Relaxed structures from a DFT study of Ni(CH2CHCH2)Cp adsorbed on Al/Ni-terminated NiAl(110) precovered with 2.1 CH2CHCH2 per nm²

They can include metastable forms and reference structures, such as a clean host or a free molecule. Learned potentials proposed many of the starting structures, and made any amorphous part.

A slab (Al32C14H20Ni33), relaxed in rev-vdW-DF2 with the first 32 atoms held:
99
Lattice="9.9787 0 0 -3.3262 9.408 0 0 0 25" pbc="T T F"
Ni 0 0 6
Al 2.495 0 6
Ni 4.989 0 6
Al 7.484 0 6
Al -0.832 2.352 6
Ni 1.663 2.352 6
Al 4.158 2.352 6
Ni 6.652 2.352 6
Ni -1.663 4.704 6
Al 0.832 4.704 6
Ni 3.326 4.704 6
Al 5.821 4.704 6
Al -2.495 7.056 6
Ni 0 7.056 6
Al 2.495 7.056 6
Ni 4.989 7.056 6
Al 0.832 1.176 8.037
Ni 3.326 1.176 8.037
Al 5.821 1.176 8.037
Ni 8.316 1.176 8.037
Ni 0 3.528 8.037
Al 2.495 3.528 8.037
Ni 4.989 3.528 8.037
Al 7.484 3.528 8.037
Al -0.832 5.88 8.037
Ni 1.663 5.88 8.037
Al 4.158 5.88 8.037
Ni 6.653 5.88 8.037
Ni -1.663 8.232 8.037
Al 0.832 8.232 8.037
Ni 3.326 8.232 8.037
Al 5.821 8.232 8.037
Ni 6.675 2.339 10.041
Ni 1.655 2.375 10.02
Al 4.163 2.371 10.01
Ni 3.311 4.704 10.025
Al 5.795 4.704 10.023
Ni 8.311 4.684 10.034
Ni 4.984 7.05 10.011
Al 2.494 7.06 10.043
Al 7.488 0.02 10.061
Ni 9.962 0.005 10.059
Al -0.827 2.358 10.113
Al 0.803 4.688 10.087
Al -2.484 7.08 10.074
Ni 0.014 7.106 10.131
Al -0.842 9.387 10.117
Ni 1.644 9.406 10.07
Ni 3.368 1.304 11.927
Ni 1.661 5.905 11.941
Ni 6.583 5.855 11.935
Ni 3.324 8.235 11.949
Al 0.889 1.172 12.013
Ni 4.959 3.541 11.975
Al -0.871 5.883 12.038
Al 5.813 1.202 12.109
Ni 8.306 1.186 12.149
Al 2.482 3.568 12.145
Al 7.398 3.582 12.062
Al 5.755 8.211 12.079
Al 4.127 5.885 12.182
Ni -1.791 8.222 12.232
Ni -0.052 3.528 12.259
Al 0.886 8.267 12.305
C 8.436 1.49 14.176
C 8.837 2.889 14.192
C 0.175 3.397 14.321
C -0.988 7.855 14.281
C 0.361 8.401 14.324
C -2.166 8.628 14.262
H 8.023 3.61 14.369
H -1.096 6.781 14.478
H 3.728 0.053 14.609
H 1.261 0.269 14.563
H 9.171 0.802 14.607
H 7.446 1.319 14.615
H 0.966 2.712 14.644
H 6.853 5.699 14.644
H 6.876 8.156 14.579
H 0.293 4.414 14.7
H 3.821 8.147 14.713
H 5.114 3.915 14.949
H 1.083 7.8 14.889
H 2.536 5.845 15.255
C 6.616 5.325 15.652
C 3.763 7.667 15.69
C 5.624 4.321 15.829
C 3.086 6.448 15.977
Ni 5.086 6.13 16.479
H 5.658 3.665 16.706
C 7.045 5.981 16.84
H -2.323 6.885 16.772
C 4.408 8.08 16.885
H 5.042 8.957 16.999
C 3.216 6.166 17.39
H 7.156 5.409 17.766
H 2.777 5.322 17.914
C 4.039 7.17 17.949
H 4.352 7.247 18.987

A slab (Al32C14H20Ni33), relaxed in rev-vdW-DF2 with the first 32 atoms held:
99
Lattice="9.9787 0 0 -3.3262 9.408 0 0 0 25" pbc="T T F"
Ni 0 0 6
Al 2.495 0 6
Ni 4.989 0 6
Al 7.484 0 6
Al -0.832 2.352 6
Ni 1.663 2.352 6
Al 4.158 2.352 6
Ni 6.652 2.352 6
Ni -1.663 4.704 6
Al 0.832 4.704 6
Ni 3.326 4.704 6
Al 5.821 4.704 6
Al -2.495 7.056 6
Ni 0 7.056 6
Al 2.495 7.056 6
Ni 4.989 7.056 6
Al 0.832 1.176 8.037
Ni 3.326 1.176 8.037
Al 5.821 1.176 8.037
Ni 8.316 1.176 8.037
Ni 0 3.528 8.037
Al 2.495 3.528 8.037
Ni 4.989 3.528 8.037
Al 7.484 3.528 8.037
Al -0.832 5.88 8.037
Ni 1.663 5.88 8.037
Al 4.158 5.88 8.037
Ni 6.653 5.88 8.037
Ni -1.663 8.232 8.037
Al 0.832 8.232 8.037
Ni 3.326 8.232 8.037
Al 5.821 8.232 8.037
Ni 4.995 0.022 10.004
Ni 6.668 2.326 10.037
Ni 1.664 2.384 10.033
Al 4.163 2.37 10.017
Ni 3.318 4.717 10.03
Al 5.799 4.691 10.012
Ni 4.971 7.046 10.014
Al 2.486 7.072 10.024
Al 7.49 0.009 10.072
Al -0.832 2.359 10.088
Ni -1.647 4.717 10.11
Al 0.812 4.687 10.116
Ni -0.039 7.029 10.144
Al -2.484 7.072 10.117
Al -0.833 9.382 10.068
Ni 6.638 9.399 10.052
Ni 3.369 1.25 11.925
Ni 6.545 5.806 11.922
Ni 1.712 5.956 11.942
Al 0.891 1.164 11.978
Ni 4.966 3.522 11.977
Al 7.403 3.537 12.047
Ni 3.316 8.221 11.976
Al 5.803 1.169 12.146
Ni 8.307 1.185 12.124
Al 2.503 3.565 12.139
Al 5.781 8.2 12.076
Al 0.861 8.287 12.079
Ni 0.004 3.416 12.219
Al -0.824 5.84 12.246
Al 4.137 5.875 12.208
Ni -1.704 8.319 12.213
C 8.483 1.571 14.134
C -0.916 2.912 14.166
C 0.471 3.2 14.244
C -1.113 7.723 14.222
C -2.27 8.526 14.227
C -1.12 6.259 14.26
H 8.372 3.732 14.405
H 1.152 2.388 14.523
H 6.762 8.056 14.525
H -0.162 8.217 14.457
H 1.162 0.153 14.561
H 9.133 0.797 14.558
H 3.399 1.078 14.618
H 7.486 1.518 14.589
H 0.784 4.169 14.635
H 7.882 5.853 14.567
H 3.819 8.506 14.742
H -0.306 5.843 14.869
H 1.76 7.145 15.106
H 5.363 2.777 15.245
C 3.823 1.208 15.614
C 3.469 8.299 15.762
C 4.865 2.1 15.937
C 2.287 7.544 15.978
Ni 5.438 0.075 16.458
H 8.098 0.315 16.779
C 3.441 0.506 16.822
H 2.146 6.99 16.912
C 3.988 8.972 16.902
H -0.667 9.161 16.893
C 5.159 1.932 17.335
C 4.225 1.002 17.897
H 5.928 2.468 17.887
H 3.947 8.492 17.885
H 4.167 0.695 18.938

A slab (Al32C14H20Ni33), relaxed in rev-vdW-DF2 with the first 32 atoms held:
99
Lattice="9.9787 0 0 -3.3262 9.408 0 0 0 25" pbc="T T F"
Ni 0 0 6
Al 2.495 0 6
Ni 4.989 0 6
Al 7.484 0 6
Al -0.832 2.352 6
Ni 1.663 2.352 6
Al 4.158 2.352 6
Ni 6.652 2.352 6
Ni -1.663 4.704 6
Al 0.832 4.704 6
Ni 3.326 4.704 6
Al 5.821 4.704 6
Al -2.495 7.056 6
Ni 0 7.056 6
Al 2.495 7.056 6
Ni 4.989 7.056 6
Al 0.832 1.176 8.037
Ni 3.326 1.176 8.037
Al 5.821 1.176 8.037
Ni 8.316 1.176 8.037
Ni 0 3.528 8.037
Al 2.495 3.528 8.037
Ni 4.989 3.528 8.037
Al 7.484 3.528 8.037
Al -0.832 5.88 8.037
Ni 1.663 5.88 8.037
Al 4.158 5.88 8.037
Ni 6.653 5.88 8.037
Ni -1.663 8.232 8.037
Al 0.832 8.232 8.037
Ni 3.326 8.232 8.037
Al 5.821 8.232 8.037
Ni 4.988 0.001 10.029
Ni 9.977 0.001 10.028
Ni 6.666 2.338 10.045
Ni 1.665 2.361 10.041
Al 4.16 2.352 10.027
Ni 3.325 4.704 10.034
Ni -0.017 7.07 10.043
Al 2.489 7.057 10.028
Ni 4.984 7.05 10.043
Al 7.485 0.022 10.073
Al -0.821 2.36 10.11
Ni -1.664 4.705 10.081
Al 0.825 4.676 10.092
Al 5.826 4.734 10.091
Al 7.471 7.051 10.111
Al -0.837 9.387 10.072
Al 0.895 1.139 12.027
Ni 3.347 1.209 11.961
Ni 4.961 3.483 11.966
Al 7.417 3.531 12.031
Al -0.769 5.88 12.033
Ni 1.689 5.927 11.97
Ni 3.303 8.198 11.965
Al 5.754 8.272 12.028
Al 5.808 1.151 12.146
Al 2.501 3.545 12.145
Al 4.15 5.862 12.141
Al 0.839 8.256 12.134
Ni 8.346 1.195 12.172
Ni -1.701 8.216 12.178
Ni -0.026 3.526 12.27
Ni 6.674 5.886 12.272
C 8.643 1.494 14.176
C -1 2.915 14.212
C 7.641 6.5 14.216
C -2.011 7.923 14.182
C 0.306 3.447 14.325
C 6.337 5.963 14.326
H 8.138 3.598 14.414
H -1.494 5.822 14.42
H 9.447 0.859 14.576
H 1.112 2.768 14.628
H 5.53 6.639 14.629
H 3.428 8.183 14.606
H -2.82 8.554 14.58
H 3.151 1.016 14.685
H 7.685 1.25 14.651
H 0.433 4.468 14.69
H 6.215 4.942 14.694
H -1.058 8.172 14.665
H 5.322 2.554 14.985
H 1.207 7.111 15.033
C 3.687 1.181 15.621
C 3.086 8.008 15.636
C 4.835 1.987 15.776
C 1.819 7.417 15.888
Ni 1.923 9.352 16.382
H 4.605 9.226 16.616
H 1.638 6.87 16.819
C 3.729 8.59 16.762
C 3.357 0.612 16.911
C 5.257 1.875 17.143
H -0.812 9.362 17.113
H 6.129 2.359 17.578
H 3.658 8.109 17.743
C 4.297 1.083 17.862
H 4.32 0.853 18.923

A slab (Al32C14H20Ni33), relaxed in rev-vdW-DF2 with the first 32 atoms held:
99
Lattice="9.9787 0 0 -3.3262 9.408 0 0 0 25" pbc="T T F"
Ni 0 0 6
Al 2.495 0 6
Ni 4.989 0 6
Al 7.484 0 6
Al -0.832 2.352 6
Ni 1.663 2.352 6
Al 4.158 2.352 6
Ni 6.652 2.352 6
Ni -1.663 4.704 6
Al 0.832 4.704 6
Ni 3.326 4.704 6
Al 5.821 4.704 6
Al -2.495 7.056 6
Ni 0 7.056 6
Al 2.495 7.056 6
Ni 4.989 7.056 6
Al 0.832 1.176 8.037
Ni 3.326 1.176 8.037
Al 5.821 1.176 8.037
Ni 8.316 1.176 8.037
Ni 0 3.528 8.037
Al 2.495 3.528 8.037
Ni 4.989 3.528 8.037
Al 7.484 3.528 8.037
Al -0.832 5.88 8.037
Ni 1.663 5.88 8.037
Al 4.158 5.88 8.037
Ni 6.653 5.88 8.037
Ni -1.663 8.232 8.037
Al 0.832 8.232 8.037
Ni 3.326 8.232 8.037
Al 5.821 8.232 8.037
Ni 4.997 0.019 10.002
Ni 6.67 2.328 10.034
Ni 1.665 2.381 10.034
Al 4.164 2.369 10.017
Ni 3.319 4.715 10.03
Al 5.801 4.692 10.013
Ni 4.974 7.047 10.013
Al 2.488 7.07 10.023
Al 7.494 0.01 10.071
Al -0.831 2.358 10.091
Ni -1.646 4.717 10.11
Al 0.813 4.685 10.116
Ni -0.037 7.03 10.146
Al -2.482 7.072 10.117
Al -0.83 9.383 10.068
Ni 6.641 9.4 10.053
Ni 3.372 1.25 11.928
Ni 6.548 5.808 11.923
Ni 1.714 5.952 11.939
Al 0.893 1.162 11.982
Ni 4.968 3.522 11.976
Al 7.405 3.537 12.048
Ni 3.318 8.222 11.971
Al 5.806 1.171 12.128
Ni 8.31 1.183 12.134
Al 2.505 3.563 12.139
Al 5.785 8.199 12.076
Al 0.866 8.285 12.084
Ni 0.006 3.414 12.224
Al -0.821 5.839 12.249
Al 4.139 5.875 12.206
Ni -1.691 8.321 12.21
C 8.472 1.574 14.148
C -0.92 2.913 14.173
C 0.468 3.199 14.25
C -1.086 7.732 14.215
C -2.227 8.559 14.226
C -1.127 6.268 14.26
H 8.371 3.737 14.408
H 1.229 0.188 14.547
H 1.148 2.386 14.528
H 6.799 8.111 14.536
H -0.12 8.199 14.456
H 9.112 0.797 14.583
H 7.473 1.536 14.598
H 0.781 4.168 14.639
H 7.863 5.885 14.557
H 3.664 8.639 14.673
H 3.68 1.013 14.91
H -0.331 5.837 14.882
H 1.903 6.661 15.068
H 5.069 2.088 15.44
C 3.316 8.299 15.648
C 4.346 1.319 15.726
C 2.373 7.25 15.853
Ni 1.659 9.063 16.642
H -0.878 9.054 16.705
C 3.772 8.772 16.934
H 7.831 0.151 17.095
C 3.938 1.206 17.084
C 2.16 7.156 17.26
C 3.187 0.042 17.409
H 1.472 6.476 17.757
H 4.35 1.857 17.86
C 3.062 8.068 17.926
H -0.317 9.203 18.457
H 3.142 8.207 19.001

A slab (Al32C14H20Ni33), relaxed in rev-vdW-DF2 with the first 32 atoms held:
99
Lattice="9.9787 0 0 -3.3262 9.408 0 0 0 25" pbc="T T F"
Ni 0 0 6
Al 2.495 0 6
Ni 4.989 0 6
Al 7.484 0 6
Al -0.832 2.352 6
Ni 1.663 2.352 6
Al 4.158 2.352 6
Ni 6.652 2.352 6
Ni -1.663 4.704 6
Al 0.832 4.704 6
Ni 3.326 4.704 6
Al 5.821 4.704 6
Al -2.495 7.056 6
Ni 0 7.056 6
Al 2.495 7.056 6
Ni 4.989 7.056 6
Al 0.832 1.176 8.037
Ni 3.326 1.176 8.037
Al 5.821 1.176 8.037
Ni 8.316 1.176 8.037
Ni 0 3.528 8.037
Al 2.495 3.528 8.037
Ni 4.989 3.528 8.037
Al 7.484 3.528 8.037
Al -0.832 5.88 8.037
Ni 1.663 5.88 8.037
Al 4.158 5.88 8.037
Ni 6.653 5.88 8.037
Ni -1.663 8.232 8.037
Al 0.832 8.232 8.037
Ni 3.326 8.232 8.037
Al 5.821 8.232 8.037
Ni 4.988 0.02 10.001
Ni 1.658 2.364 10.013
Al 4.152 2.368 10.014
Ni 3.325 4.72 10.024
Al 5.804 4.7 10.011
Al 2.489 7.072 10.02
Ni 4.981 7.061 10.011
Al 7.494 0.022 10.083
Ni 6.661 2.33 10.051
Al 9.131 2.339 10.091
Ni -1.634 4.712 10.11
Al 0.825 4.691 10.097
Ni -0.037 7.028 10.143
Al -2.478 7.076 10.12
Al -0.838 9.379 10.076
Ni 6.646 9.401 10.066
Ni 3.344 1.251 11.934
Ni 6.561 5.821 11.926
Ni 1.717 5.95 11.935
Al 0.888 1.191 12.006
Ni 4.953 3.534 11.959
Al 7.394 3.55 12.048
Ni 3.3 8.223 11.962
Al 5.749 1.177 12.115
Ni 0.016 3.425 12.117
Al 2.496 3.568 12.123
Al 5.777 8.209 12.086
Al 0.85 8.286 12.083
Ni 8.213 1.187 12.223
Al 4.146 5.89 12.191
Ni -1.718 8.327 12.238
Al -0.81 5.825 12.265
C 8.569 2.428 14.133
C -0.04 2.932 14.107
C 8.167 1.079 14.29
H 7.787 3.187 14.312
C -0.973 6.266 14.286
C -1.053 7.727 14.255
C -2.251 8.463 14.275
H 0.7 2.215 14.494
H -0.127 8.278 14.469
H 1.124 0.092 14.615
H 7.147 0.898 14.639
H 0.09 3.898 14.605
H 2.063 5.547 14.627
H 6.811 7.932 14.56
H 8.895 0.36 14.671
H 6.093 4.932 14.72
H -1.882 5.79 14.674
H -0.082 5.907 14.815
H 3.431 7.821 14.983
H 4.462 3.08 15.153
C 2.41 5.933 15.586
C 5.861 4.633 15.751
C 3.135 7.13 15.77
C 4.924 3.593 16.003
Ni 4.265 5.422 16.472
H 6.781 6.357 16.721
H 4.968 3.026 16.938
C 2.243 5.298 16.877
C 6.22 5.431 16.872
H 1.712 4.366 17.056
C 3.473 7.213 17.163
H 4.054 8.008 17.626
H 6.343 4.969 17.857
C 2.856 6.119 17.859
H 2.892 5.934 18.929
